Relaxed crystal structures

PTeO4F (Cc), relaxed in r2SCAN:
{"group": "Cc", "cell": {"a": 7.209, "b": 7.483, "c": 9.259, "beta": 123.56}, "sites": [["Te", "4a", 0, 0.4716, 0.972], ["P", "4a", -0.0031, 0.1872, 0.248], ["O", "4a", 0.1734, 0.0663, 0.3955], ["O", "4a", 0.8197, 0.0716, 0.0974], ["O", "4a", 0.1187, 0.301, 0.1864], ["O", "4a", 0.8858, 0.3042, 0.316], ["F", "4a", 0.9764, 0.6257, 0.1199]]}

PTeO3F3 (Cc), relaxed in r2SCAN:
{"group": "Cc", "cell": {"a": 9.543, "b": 5.026, "c": 12.302, "beta": 122.2}, "sites": [["Te", "4a", 0, 0.0293, 0], ["P", "4a", 0.88, 0.8561, 0.1985], ["O", "4a", 0.012, 0.9331, 0.1701], ["O", "4a", 0.2551, 0.1599, 0.1043], ["O", "4a", 0.9598, 0.7665, 0.3375], ["F", "4a", 0.7882, 0.1193, 0.1885], ["F", "4a", 0.7646, 1.0231, 0.917], ["F", "4a", 0.9777, 0.374, 0.0445]]}

P2TeO4F6 (Fdd2), relaxed in r2SCAN:
{"group": "Fdd2", "cell": {"a": 20.766, "b": 15.561, "c": 5.426}, "sites": [["Te", "8a", 0, 0, 0], ["P", "16b", 0.1597, 0.0515, 0.0037], ["O", "16b", 0.0887, 0.0629, 0.056], ["O", "16b", 0.2007, 0.1276, 0.0333], ["F", "16b", 0.9734, 0.0733, 0.2526], ["F", "16b", 0.1836, 0.9755, 0.1601], ["F", "16b", 0.1664, 1.0135, 0.7432]]}

PTeO3F3 (P41), relaxed in r2SCAN:
{"group": "P4_1", "cell": {"a": 5.396, "c": 19.897}, "sites": [["Te", "4a", 0.3025, 0.2196, 0], ["P", "4a", 0.8271, 0.433, 0.0888], ["O", "4a", 1.0886, 0.3269, 0.0829], ["O", "4a", 0.6341, 0.2674, 0.0574], ["O", "4a", 0.7732, 0.5039, 0.1614], ["F", "4a", 0.8264, 0.683, 0.051], ["F", "4a", 1.0143, 0.2666, 0.9457], ["F", "4a", 0.3389, 0.5624, -0.0082]]}

PTeO3F3 (Cc), relaxed in r2SCAN:
{"group": "Cc", "cell": {"a": 8.283, "b": 6.875, "c": 10.831, "beta": 112.74}, "sites": [["Te", "4a", 0, 0.8388, 0], ["P", "4a", 0.9376, 0.2005, 0.1791], ["O", "4a", 0.0254, 1.0107, 0.1664], ["O", "4a", 0.2405, 0.6912, 0.1139], ["O", "4a", 0.006, 0.2697, 0.324], ["F", "4a", 1.0015, 0.3581, 0.1069], ["F", "4a", 0.8307, 1.0217, 0.8919], ["F", "4a", 0.1605, 0.0191, 0.9853]]}

PTeO3F3 (P21/c), relaxed in r2SCAN:
{"group": "P2_1/c", "cell": {"a": 5.704, "b": 8.743, "c": 9.559, "beta": 94.25}, "sites": [["Te", "4e", 0.8619, 0.1747, 0.1309], ["P", "4e", 0.3665, 0.351, 0.2522], ["O", "4e", 0.1389, 0.3305, 0.1604], ["O", "4e", 0.5827, 0.3353, 0.1724], ["O", "4e", 0.3693, 0.5, 0.3368], ["F", "4e", 0.3767, 0.224, 0.3653], ["F", "4e", 0.1025, 1.0199, 0.1385], ["F", "4e", 0.8954, 0.1727, 0.3271]]}

PTeO3F3 (Cc), relaxed in r2SCAN:
{"group": "Cc", "cell": {"a": 8.002, "b": 6.686, "c": 9.476, "beta": 112.23}, "sites": [["P", "4a", 0, 0.153, 0], ["Te", "4a", 0.0616, 0.4593, 0.287], ["O", "4a", 0.0561, 0.2531, 0.8813], ["O", "4a", 0.1057, 0.2264, 0.1628], ["O", "4a", 0.2984, 0.3485, 0.4641], ["F", "4a", 0.0603, 0.0664, 0.5045], ["F", "4a", 0.2422, 0.4104, 0.7426], ["F", "4a", 0.4144, 0.0685, 0.0917]]}
